Relaxed structures from a DFT study of Co on Ga's site in GaP (F-43m)

They can include metastable forms and reference structures, such as a clean host or a free molecule. Learned potentials proposed many of the starting structures, and made any amorphous part.

A periodic cell (CoGa127P128, charge -1, net moment 3 μB), relaxed in HSE06:
256
Lattice="-10.9302 10.9302 10.9302 10.9302 -10.9302 10.9302 10.9302 10.9302 -10.9302" pbc="T T T"
Ga 10.955 8.214 -8.214
Ga 8.214 10.956 -8.214
P 6.834 6.834 -6.834
P 12.295 6.829 -6.829
P 9.565 9.565 -6.841
P 6.829 12.295 -6.829
Ga 5.468 5.469 -5.468
Ga 10.933 5.466 -5.465
Ga 8.205 8.205 -5.474
Ga 5.465 10.934 -5.465
P 6.832 4.1 -4.1
P 12.297 4.097 -4.097
P 4.1 6.832 -4.1
P 9.564 6.833 -4.101
P 6.832 9.564 -4.101
P 4.097 12.297 -4.097
Ga 5.461 2.735 -2.734
Ga 10.931 2.731 -2.731
Ga 16.404 2.725 -2.725
Ga 2.734 5.461 -2.734
Ga 8.199 5.467 -2.735
Ga 13.665 5.463 -2.731
Ga 5.467 8.199 -2.735
Ga 10.932 8.199 -2.736
Ga 2.731 10.931 -2.731
Ga 8.198 10.932 -2.736
Ga 5.463 13.665 -2.731
Ga 2.725 16.405 -2.725
P 6.827 1.366 -1.366
P 12.298 1.366 -1.365
P 17.772 1.365 -1.365
P 4.101 4.101 -1.365
P 9.563 4.099 -1.366
P 15.031 4.098 -1.366
P 1.366 6.828 -1.366
P 6.833 6.833 -1.367
P 12.296 6.832 -1.367
P 4.099 9.563 -1.366
P 9.564 9.565 -1.368
P 1.365 12.298 -1.365
P 6.831 12.297 -1.367
P 4.097 15.031 -1.366
P 1.365 17.772 -1.365
P 1.347 1.348 -1.348
Co 0 0 0
Ga 5.452 0 0
Ga 10.93 0 0
Ga 16.408 0 0
Ga 2.716 2.716 -0.025
Ga 8.194 2.732 -0.001
Ga 13.666 2.732 0.002
Ga 0 5.453 0
Ga 5.464 5.465 -0.003
Ga 10.93 5.465 0
Ga 2.731 8.194 -0.001
Ga 8.199 8.199 -0.001
Ga 0 10.93 0
Ga 5.465 10.93 0
Ga 2.731 13.667 0.002
Ga 0 16.408 0
P 1.347 -1.348 1.348
P -1.348 1.348 1.348
P 6.827 -1.366 1.366
P 12.298 -1.365 1.366
P 17.772 -1.365 1.365
P 4.088 1.365 1.365
P 9.562 1.366 1.366
P 15.032 1.366 1.366
P 1.365 4.089 1.365
P 6.829 4.098 1.366
P 12.297 4.099 1.367
P -1.366 6.828 1.366
P 4.097 6.829 1.366
P 9.564 6.832 1.367
P 1.365 9.563 1.366
P 6.831 9.564 1.367
P -1.366 12.298 1.366
P 4.099 12.297 1.366
P 1.366 15.033 1.366
P -1.365 17.772 1.365
Ga 5.461 -2.734 2.735
Ga 10.931 -2.731 2.731
Ga 16.405 -2.725 2.725
Ga 2.716 -0.025 2.716
Ga 8.194 -0.002 2.732
Ga 13.666 0.002 2.732
Ga -0.026 2.716 2.716
Ga 5.455 2.725 2.725
Ga 10.929 2.731 2.732
Ga 16.399 2.735 2.735
Ga -2.735 5.461 2.735
Ga 2.725 5.456 2.725
Ga 8.195 5.463 2.731
Ga 13.661 5.467 2.735
Ga -0.002 8.194 2.732
Ga 5.463 8.195 2.731
Ga 10.928 8.199 2.736
Ga -2.732 10.931 2.732
Ga 2.731 10.93 2.731
Ga 8.198 10.929 2.736
Ga 0.001 13.667 2.732
Ga 5.467 13.662 2.735
Ga -2.725 16.405 2.725
Ga 2.734 16.399 2.735
P 6.832 -4.1 4.1
P 12.297 -4.097 4.097
P 4.101 -1.365 4.101
P 9.563 -1.366 4.099
P 15.031 -1.366 4.098
P 1.365 1.365 4.089
P 6.829 1.366 4.098
P 12.297 1.366 4.099
P -1.365 4.101 4.101
P 4.096 4.096 4.096
P 9.563 4.097 4.097
P 15.028 4.1 4.1
P -4.1 6.832 4.1
P 1.366 6.829 4.098
P 6.83 6.83 4.098
P 12.296 6.833 4.101
P -1.367 9.563 4.099
P 4.097 9.564 4.097
P 9.564 9.564 4.103
P -4.097 12.297 4.097
P 1.366 12.297 4.099
P 6.832 12.296 4.101
P -1.366 15.031 4.098
P 4.1 15.028 4.1
Ga 5.468 -5.468 5.469
Ga 10.933 -5.465 5.466
Ga 2.734 -2.734 5.461
Ga 8.199 -2.735 5.467
Ga 13.665 -2.731 5.463
Ga 0 0 5.453
Ga 5.465 -0.003 5.465
Ga 10.93 0 5.465
Ga -2.735 2.735 5.461
Ga 2.725 2.725 5.456
Ga 8.195 2.731 5.463
Ga 13.661 2.735 5.467
Ga -5.469 5.469 5.469
Ga -0.004 5.465 5.465
Ga 5.461 5.462 5.462
Ga 10.927 5.466 5.466
Ga -2.735 8.199 5.467
Ga 2.731 8.195 5.463
Ga 8.196 8.196 5.469
Ga -5.466 10.934 5.466
Ga 0 10.93 5.465
Ga 5.465 10.927 5.466
Ga -2.732 13.665 5.463
Ga 2.735 13.662 5.467
P 6.834 -6.834 6.834
P 12.295 -6.829 6.829
P 4.1 -4.1 6.833
P 9.564 -4.101 6.833
P 1.366 -1.366 6.828
P 6.833 -1.367 6.833
P 12.296 -1.367 6.832
P -1.366 1.366 6.828
P 4.097 1.366 6.829
P 9.564 1.367 6.832
P -4.1 4.1 6.833
P 1.366 4.098 6.829
P 6.83 4.098 6.83
P 12.296 4.101 6.833
P -6.834 6.834 6.834
P -1.367 6.833 6.833
P 4.098 6.83 6.83
P 9.565 6.829 6.829
P -4.101 9.564 6.833
P 1.367 9.564 6.832
P 6.829 9.565 6.829
P -6.829 12.295 6.829
P -1.367 12.297 6.832
P 4.101 12.296 6.833
Ga 10.955 -8.214 8.214
Ga 8.205 -5.474 8.205
Ga 5.467 -2.735 8.199
Ga 10.932 -2.736 8.199
Ga 2.731 -0.002 8.194
Ga 8.199 -0.001 8.199
Ga -0.002 2.732 8.194
Ga 5.463 2.731 8.195
Ga 10.928 2.736 8.199
Ga -2.735 5.467 8.199
Ga 2.731 5.463 8.195
Ga 8.196 5.469 8.196
Ga -5.475 8.205 8.205
Ga -0.001 8.199 8.199
Ga 5.469 8.196 8.196
Ga 10.904 8.214 8.214
Ga -2.736 10.932 8.199
Ga 2.736 10.929 8.199
Ga 8.214 10.905 8.214
Ga -8.215 10.956 8.214
P 9.565 -6.841 9.566
P 6.832 -4.101 9.564
P 4.099 -1.366 9.564
P 9.564 -1.368 9.565
P 1.365 1.366 9.563
P 6.831 1.367 9.564
P -1.367 4.099 9.564
P 4.097 4.097 9.564
P 9.564 4.103 9.564
P -4.101 6.833 9.564
P 1.367 6.832 9.564
P 6.829 6.829 9.565
P -6.842 9.565 9.566
P -1.368 9.565 9.565
P 4.102 9.564 9.564
P 9.582 9.583 9.583
Ga 5.465 -5.465 10.934
Ga 2.731 -2.731 10.931
Ga 8.198 -2.736 10.932
Ga 0 0 10.93
Ga 5.465 0 10.93
Ga -2.732 2.731 10.931
Ga 2.731 2.731 10.93
Ga 8.198 2.736 10.929
Ga -5.466 5.465 10.934
Ga 0 5.465 10.93
Ga 5.465 5.466 10.927
Ga -2.736 8.199 10.932
Ga 2.736 8.199 10.929
Ga 8.214 8.214 10.905
Ga 8.214 -8.214 10.956
Ga -8.214 8.214 10.956
P 6.829 -6.829 12.295
P 4.097 -4.097 12.297
P 1.365 -1.365 12.298
P 6.831 -1.367 12.297
P -1.366 1.366 12.298
P 4.099 1.366 12.297
P -4.097 4.097 12.297
P 1.366 4.099 12.297
P 6.832 4.101 12.296
P -6.829 6.829 12.295
P -1.367 6.832 12.297
P 4.101 6.833 12.296
Ga 5.463 -2.731 13.665
Ga 2.731 0.002 13.667
Ga 0.001 2.732 13.667
Ga 5.467 2.735 13.662
Ga -2.732 5.463 13.665
Ga 2.735 5.467 13.662
P 4.097 -1.366 15.031
P 1.366 1.366 15.033
P -1.366 4.098 15.031
P 4.1 4.1 15.028
Ga 2.725 -2.725 16.405
Ga 0 0 16.408
Ga -2.725 2.725 16.405
Ga 2.734 2.735 16.399
P 1.365 -1.365 17.772
P -1.365 1.365 17.772

A periodic cell (CoGa127P128, charge -1, net moment 3 μB), relaxed in DD-r2SCAN (10.7% exact exchange):
256
Lattice="-10.888 10.888 10.888 10.888 -10.888 10.888 10.888 10.888 -10.888" pbc="T T T"
Ga 10.912 8.185 -8.185
Ga 8.184 10.913 -8.185
P 6.807 6.808 -6.807
P 12.247 6.804 -6.804
P 9.528 9.529 -6.815
P 6.804 12.247 -6.804
Ga 8.173 8.173 -5.453
Ga 5.447 5.447 -5.447
Ga 10.891 5.445 -5.445
Ga 5.445 10.892 -5.445
P 6.805 4.084 -4.084
P 12.249 4.082 -4.081
P 4.083 6.806 -4.084
P 9.527 6.806 -4.085
P 6.806 9.527 -4.085
P 4.081 12.249 -4.081
Ga 5.439 2.724 -2.723
Ga 10.888 2.721 -2.721
Ga 16.341 2.715 -2.714
Ga 2.723 5.44 -2.723
Ga 8.166 5.446 -2.724
Ga 13.612 5.442 -2.721
Ga 5.445 8.167 -2.724
Ga 10.889 8.167 -2.725
Ga 2.721 10.889 -2.721
Ga 8.166 10.89 -2.725
Ga 5.441 13.613 -2.721
Ga 2.714 16.342 -2.714
P 6.801 1.361 -1.36
P 12.25 1.36 -1.36
P 17.703 1.359 -1.359
P 4.083 4.084 -1.359
P 9.526 4.083 -1.361
P 14.973 4.082 -1.36
P 1.36 6.801 -1.36
P 6.806 6.806 -1.361
P 12.249 6.805 -1.361
P 4.082 9.526 -1.361
P 9.527 9.528 -1.362
P 6.804 12.249 -1.361
P 1.36 12.25 -1.36
P 4.081 14.973 -1.36
P 1.359 17.703 -1.359
P 1.334 1.335 -1.335
Co -0.001 0 0
Ga 5.431 0 0
Ga 10.887 0 0
Ga 16.344 0 0
Ga 2.702 2.703 -0.025
Ga 8.162 2.721 -0.001
Ga 13.613 2.721 0.002
Ga -0.001 5.432 0
Ga 5.442 5.443 -0.003
Ga 10.887 5.444 0
Ga 2.721 8.162 -0.001
Ga 8.166 8.167 0
Ga -0.001 10.888 0
Ga 5.443 10.888 0
Ga 2.721 13.614 0.002
Ga -0.001 16.344 0
P 1.334 -1.335 1.335
P -1.335 1.335 1.335
P 6.801 -1.361 1.361
P 12.25 -1.36 1.361
P 17.703 -1.359 1.36
P 4.072 1.359 1.36
P 9.525 1.36 1.361
P 14.974 1.361 1.361
P 1.359 4.073 1.36
P 6.802 4.082 1.361
P 12.249 4.083 1.362
P -1.361 6.801 1.361
P 4.081 6.803 1.361
P 9.526 6.805 1.362
P 1.36 9.526 1.361
P 6.804 9.527 1.362
P 4.082 12.25 1.362
P -1.361 12.25 1.361
P 1.36 14.975 1.361
P -1.36 17.703 1.36
Ga 5.439 -2.724 2.724
Ga 10.888 -2.721 2.722
Ga 16.341 -2.715 2.715
Ga 2.702 -0.025 2.703
Ga 8.162 -0.002 2.722
Ga 13.613 0.002 2.722
Ga -0.026 2.703 2.703
Ga 5.434 2.715 2.715
Ga 10.887 2.721 2.722
Ga 16.336 2.724 2.724
Ga -2.724 5.44 2.724
Ga 2.714 5.434 2.715
Ga 8.163 5.442 2.721
Ga 13.608 5.446 2.725
Ga -0.002 8.162 2.722
Ga 5.441 8.163 2.721
Ga 10.886 8.167 2.726
Ga -2.722 10.889 2.722
Ga 2.721 10.887 2.722
Ga 8.166 10.886 2.726
Ga 0.001 13.614 2.722
Ga 5.445 13.609 2.725
Ga -2.715 16.342 2.715
Ga 2.723 16.336 2.724
P 6.805 -4.084 4.084
P 12.249 -4.082 4.082
P 4.083 -1.359 4.084
P 9.526 -1.361 4.083
P 14.973 -1.361 4.082
P 1.359 1.359 4.073
P 6.802 1.361 4.082
P 12.249 1.361 4.083
P -1.36 4.084 4.084
P 4.08 4.081 4.081
P 9.526 4.082 4.082
P 14.97 4.084 4.084
P -4.085 6.806 4.084
P 1.36 6.803 4.082
P 6.803 6.804 4.083
P 12.248 6.806 4.086
P -1.362 9.526 4.083
P 4.081 9.527 4.082
P 9.527 9.527 4.087
P -4.082 12.249 4.082
P 1.361 12.25 4.083
P 6.806 12.249 4.086
P -1.361 14.973 4.082
P 4.083 14.97 4.084
Ga 5.447 -5.447 5.448
Ga 10.891 -5.445 5.446
Ga 2.723 -2.724 5.44
Ga 8.166 -2.725 5.446
Ga 13.612 -2.721 5.442
Ga -0.001 0 5.432
Ga 5.442 -0.003 5.443
Ga 10.887 0 5.444
Ga -2.724 2.724 5.44
Ga 2.714 2.715 5.435
Ga 8.163 2.721 5.442
Ga 13.608 2.725 5.446
Ga -5.448 5.447 5.448
Ga -0.004 5.443 5.443
Ga 5.44 5.441 5.441
Ga 10.884 5.445 5.446
Ga -2.725 8.167 5.446
Ga 2.72 8.163 5.442
Ga 8.164 8.164 5.448
Ga -5.446 10.891 5.446
Ga -0.001 10.888 5.444
Ga 5.445 10.885 5.446
Ga -2.722 13.613 5.442
Ga 2.724 13.609 5.446
P 6.807 -6.808 6.808
P 12.247 -6.804 6.805
P 4.083 -4.084 6.806
P 9.527 -4.085 6.807
P 1.36 -1.361 6.802
P 6.806 -1.361 6.807
P 12.249 -1.362 6.805
P -1.361 1.361 6.802
P 4.081 1.361 6.803
P 9.526 1.362 6.805
P -4.085 4.084 6.806
P 1.36 4.082 6.803
P 6.803 4.082 6.804
P 12.248 4.085 6.807
P -6.808 6.808 6.808
P -1.362 6.806 6.807
P 4.082 6.804 6.804
P 9.528 6.804 6.805
P -4.086 9.527 6.807
P 1.361 9.527 6.805
P 6.804 9.529 6.805
P -6.805 12.247 6.805
P -1.362 12.249 6.805
P 4.085 12.249 6.807
Ga 10.912 -8.185 8.185
Ga 8.173 -5.453 8.174
Ga 5.445 -2.725 8.167
Ga 10.889 -2.726 8.167
Ga 2.721 -0.001 8.163
Ga 8.166 -0.001 8.167
Ga -0.002 2.721 8.163
Ga 5.441 2.721 8.164
Ga 10.886 2.726 8.167
Ga -2.725 5.446 8.167
Ga 2.72 5.442 8.164
Ga 8.164 5.448 8.165
Ga -5.454 8.173 8.174
Ga -0.001 8.167 8.167
Ga 5.448 8.164 8.165
Ga 10.862 8.185 8.185
Ga -8.186 10.913 8.185
Ga -2.726 10.89 8.167
Ga 2.725 10.886 8.167
Ga 8.184 10.863 8.185
P 9.528 -6.815 9.529
P 6.806 -4.085 9.528
P 4.082 -1.361 9.527
P 9.527 -1.362 9.528
P 1.36 1.36 9.526
P 6.804 1.362 9.527
P -1.362 4.083 9.527
P 4.081 4.082 9.527
P 9.527 4.087 9.528
P -4.086 6.806 9.528
P 1.361 6.805 9.527
P 6.804 6.804 9.529
P -6.816 9.529 9.529
P -1.363 9.528 9.528
P 4.086 9.527 9.528
P 9.552 9.553 9.553
Ga 8.184 -8.185 10.913
Ga 5.445 -5.445 10.892
Ga 2.721 -2.721 10.889
Ga 8.166 -2.726 10.89
Ga -0.001 0 10.888
Ga 5.443 0 10.888
Ga -2.722 2.721 10.889
Ga 2.721 2.721 10.888
Ga 8.166 2.726 10.887
Ga -5.446 5.445 10.892
Ga -0.001 5.444 10.888
Ga 5.445 5.445 10.885
Ga -8.186 8.185 10.913
Ga -2.726 8.167 10.89
Ga 2.725 8.167 10.887
Ga 8.184 8.185 10.863
P 6.804 -6.804 12.248
P 4.081 -4.082 12.25
P 6.804 -1.362 12.25
P 4.082 1.361 12.25
P -4.082 4.082 12.25
P 1.361 4.083 12.25
P 6.806 4.085 12.249
P -6.805 6.804 12.248
P -1.362 6.805 12.25
P 4.085 6.806 12.249
P 1.36 -1.36 12.251
P -1.361 1.36 12.251
Ga 5.441 -2.721 13.613
Ga 2.721 0.002 13.614
Ga 0.001 2.721 13.614
Ga 5.445 2.725 13.609
Ga -2.722 5.442 13.613
Ga 2.724 5.446 13.609
P 4.081 -1.361 14.974
P 1.36 1.361 14.975
P -1.361 4.082 14.974
P 4.083 4.084 14.971
Ga 2.714 -2.715 16.342
Ga -0.001 0 16.345
Ga -2.715 2.715 16.342
Ga 2.723 2.724 16.337
P 1.359 -1.359 17.704
P -1.36 1.359 17.704

A periodic cell (CoGa127P128, net moment 2 μB), relaxed in r2SCAN:
256
Lattice="-10.9039 10.9039 10.9039 10.9039 -10.9039 10.9039 10.9039 10.9039 -10.9039" pbc="T T T"
P 9.579 12.167 -9.577
Ga 10.91 8.229 -8.2
Ga 8.172 10.912 -8.172
P 6.813 6.82 -6.814
P 12.264 6.839 -6.828
P 9.534 9.547 -6.808
P 6.805 12.267 -6.806
Ga 5.451 5.452 -5.452
Ga 10.902 5.467 -5.461
Ga 8.175 13.627 -5.45
Ga 8.175 8.181 -5.447
Ga 5.444 10.903 -5.445
P 6.816 4.09 -4.09
P 12.265 4.098 -4.096
P 4.084 6.807 -4.085
P 9.539 6.818 -4.087
P 6.809 9.54 -4.083
P 4.083 12.27 -4.083
P 9.538 12.266 -4.084
Ga 10.903 2.73 -2.731
Ga 2.722 5.437 -2.722
Ga 8.177 5.451 -2.725
Ga 13.629 5.452 -2.726
Ga 5.446 8.173 -2.722
Ga 10.904 8.179 -2.723
Ga 2.721 10.904 -2.722
Ga 8.173 10.905 -2.723
Ga 5.446 13.635 -2.723
Ga 2.719 16.375 -2.72
P 12.265 1.364 -1.366
P 4.076 4.065 -1.36
P 9.541 4.089 -1.364
P 14.991 4.086 -1.364
P 1.36 6.803 -1.36
P 6.807 6.806 -1.361
P 12.267 6.815 -1.362
P 4.084 9.538 -1.361
P 9.537 9.54 -1.361
P 1.36 12.271 -1.361
P 6.809 12.269 -1.361
P 4.082 15.004 -1.362
P 1.357 17.748 -1.358
Co -0.001 0 0
Ga 5.456 0 0
Ga 10.903 0 0
Ga 16.351 0 0
Ga 2.704 2.675 -0.007
Ga 8.18 2.725 0
Ga 13.627 2.725 0.001
Ga 19.104 2.675 0.007
Ga 0 5.431 0
Ga 5.442 5.437 0.001
Ga 16.365 5.436 -0.001
Ga 10.903 5.452 0
Ga 2.721 8.17 0
Ga 8.172 8.174 0.001
Ga -0.001 10.904 0
Ga 5.446 10.904 0
Ga 2.721 13.638 0.001
Ga -0.001 16.377 0
P 1.324 -1.263 1.326
P 6.819 -1.362 1.365
P 12.265 -1.364 1.367
P 17.712 -1.357 1.369
P 4.095 1.357 1.369
P 9.542 1.364 1.367
P 14.988 1.362 1.365
P 1.358 4.06 1.359
P 6.816 4.086 1.364
P 12.265 4.089 1.364
P 17.732 4.064 1.361
P -1.361 6.803 1.361
P 4.083 6.804 1.362
P 9.54 6.815 1.362
P 1.36 9.537 1.361
P 6.809 9.539 1.361
P -1.362 12.271 1.361
P 4.084 12.27 1.361
P 9.537 12.268 1.361
P 1.36 15.005 1.361
P -1.359 17.748 1.358
Ga 5.453 -2.723 2.728
Ga 10.903 -2.73 2.732
Ga 16.351 -2.723 2.729
Ga 2.731 -0.008 2.732
Ga 8.18 -0.001 2.73
Ga 13.626 0.001 2.73
Ga -0.008 2.675 2.705
Ga 5.456 2.723 2.729
Ga 10.904 2.73 2.732
Ga 16.354 2.723 2.728
Ga -2.723 5.437 2.722
Ga 2.719 5.433 2.72
Ga 8.178 5.452 2.727
Ga 13.63 5.451 2.726
Ga -0.001 8.17 2.722
Ga 5.446 8.173 2.723
Ga 10.903 8.179 2.724
Ga -2.723 10.904 2.722
Ga 2.721 10.904 2.722
Ga 8.173 10.903 2.723
Ga 0 13.638 2.722
Ga 5.446 13.635 2.723
Ga -2.72 16.375 2.72
Ga 2.721 16.371 2.722
P 6.816 -4.089 4.091
P 12.265 -4.098 4.097
P 4.097 -1.363 4.098
P 9.542 -1.365 4.095
P 14.987 -1.364 4.095
P 1.369 1.357 4.096
P 6.82 1.364 4.095
P 12.265 1.365 4.095
P -1.361 4.065 4.077
P 4.089 4.084 4.09
P 9.542 4.097 4.096
P 14.991 4.09 4.091
P -4.085 6.807 4.085
P 1.361 6.804 4.084
P 6.813 6.814 4.088
P 12.267 6.818 4.087
P -1.362 9.538 4.085
P 4.083 9.538 4.084
P 9.538 9.542 4.085
P -4.084 12.27 4.084
P 1.36 12.27 4.085
P 6.809 12.268 4.084
P -1.363 15.004 4.083
P 4.084 15.001 4.085
Ga 0 5.437 5.443
Ga -2.723 8.173 5.447
Ga 2.723 8.173 5.447
Ga -5.446 10.903 5.445
Ga -0.001 10.904 5.447
Ga 5.444 10.905 5.445
Ga -2.724 13.635 5.447
Ga 2.722 13.635 5.447
Ga 8.175 13.627 5.448
Ga 5.451 -5.452 5.452
Ga 2.727 -2.723 5.454
Ga 8.18 -2.731 5.457
Ga 13.626 -2.731 5.458
Ga -0.001 0 5.457
Ga 5.458 0.001 5.459
Ga 10.903 0 5.457
Ga 2.728 2.723 5.457
Ga 8.181 2.731 5.458
Ga 13.627 2.731 5.457
Ga -5.452 5.452 5.452
Ga 5.451 5.452 5.452
Ga 10.904 5.467 5.462
Ga 8.175 8.181 5.45
P 4.09 -4.09 6.817
P 9.541 -4.1 6.821
P 1.364 -1.362 6.82
P 6.82 -1.366 6.821
P 12.264 -1.366 6.82
P 4.094 1.364 6.821
P 9.542 1.366 6.82
P -4.091 4.09 6.817
P 1.363 4.086 6.817
P 6.819 4.097 6.819
P 12.265 4.1 6.821
P -6.815 6.82 6.814
P -1.362 6.806 6.808
P 4.087 6.814 6.814
P 9.543 6.839 6.828
P -4.084 9.54 6.81
P 1.361 9.539 6.81
P 6.805 9.541 6.806
P -6.806 12.267 6.806
P -1.362 12.269 6.81
P 4.083 12.268 6.81
P 9.534 12.261 6.808
P 6.813 14.988 6.814
Ga 8.184 -5.471 8.184
Ga 5.456 -2.731 8.181
Ga 10.904 -2.734 8.182
Ga 2.73 -0.001 8.181
Ga 8.181 0 8.182
Ga -0.001 2.725 8.181
Ga 5.457 2.731 8.182
Ga 10.903 2.734 8.182
Ga -2.726 5.451 8.178
Ga 2.726 5.453 8.179
Ga 8.181 5.467 8.182
Ga -5.449 8.181 8.176
Ga 0 8.174 8.173
Ga 5.45 8.181 8.176
Ga 10.896 8.229 8.2
Ga -8.173 10.913 8.172
Ga -2.724 10.905 8.174
Ga 2.722 10.903 8.174
Ga 8.172 10.895 8.172
Ga -5.451 13.627 8.176
Ga 5.447 13.627 8.176
P 9.545 -6.844 9.546
P 6.82 -4.1 9.542
P 4.094 -1.365 9.543
P 9.542 -1.367 9.543
P 1.366 1.364 9.543
P 6.819 1.366 9.543
P -1.364 4.089 9.542
P 4.096 4.098 9.543
P 9.543 4.101 9.544
P -4.088 6.818 9.54
P 1.361 6.815 9.54
P 6.827 6.839 9.544
P -6.809 9.547 9.535
P -1.362 9.54 9.538
P 4.084 9.542 9.539
P -4.085 12.266 9.539
P 6.808 12.261 9.535
P 9.578 9.639 9.579
P -9.579 12.168 9.579
Ga 2.731 -2.73 10.904
Ga 8.181 -2.734 10.905
Ga -0.001 0 10.904
Ga 5.457 0 10.904
Ga -2.732 2.73 10.904
Ga 2.731 2.73 10.904
Ga 8.181 2.734 10.904
Ga -5.463 5.468 10.903
Ga -0.001 5.452 10.904
Ga 5.461 5.467 10.905
Ga -8.201 8.229 10.911
Ga -2.724 8.179 10.905
Ga 2.723 8.179 10.904
Ga 8.199 8.229 10.897
P 4.096 -4.098 12.266
P 1.366 -1.364 12.265
P 6.819 -1.366 12.265
P 4.094 1.365 12.265
P -4.097 4.098 12.265
P 1.363 4.089 12.266
P 6.82 4.1 12.266
P -6.829 6.84 12.264
P -1.363 6.815 12.268
P 4.086 6.818 12.268
Ga 5.457 -2.731 13.627
Ga 2.73 0.001 13.627
Ga 0 2.725 13.628
Ga 5.456 2.731 13.627
Ga -2.727 5.453 13.63
Ga 2.725 5.452 13.631
P 4.094 -1.364 14.988
P 1.364 1.362 14.989
P -1.365 4.086 14.991
P 4.09 4.09 14.992
Ga 2.728 -2.723 16.352
Ga -0.001 0 16.352
Ga 2.728 2.723 16.354
Ga -0.002 5.437 16.366
P 1.368 -1.357 17.712
P 1.36 4.065 17.732
Ga 0.007 2.675 19.104
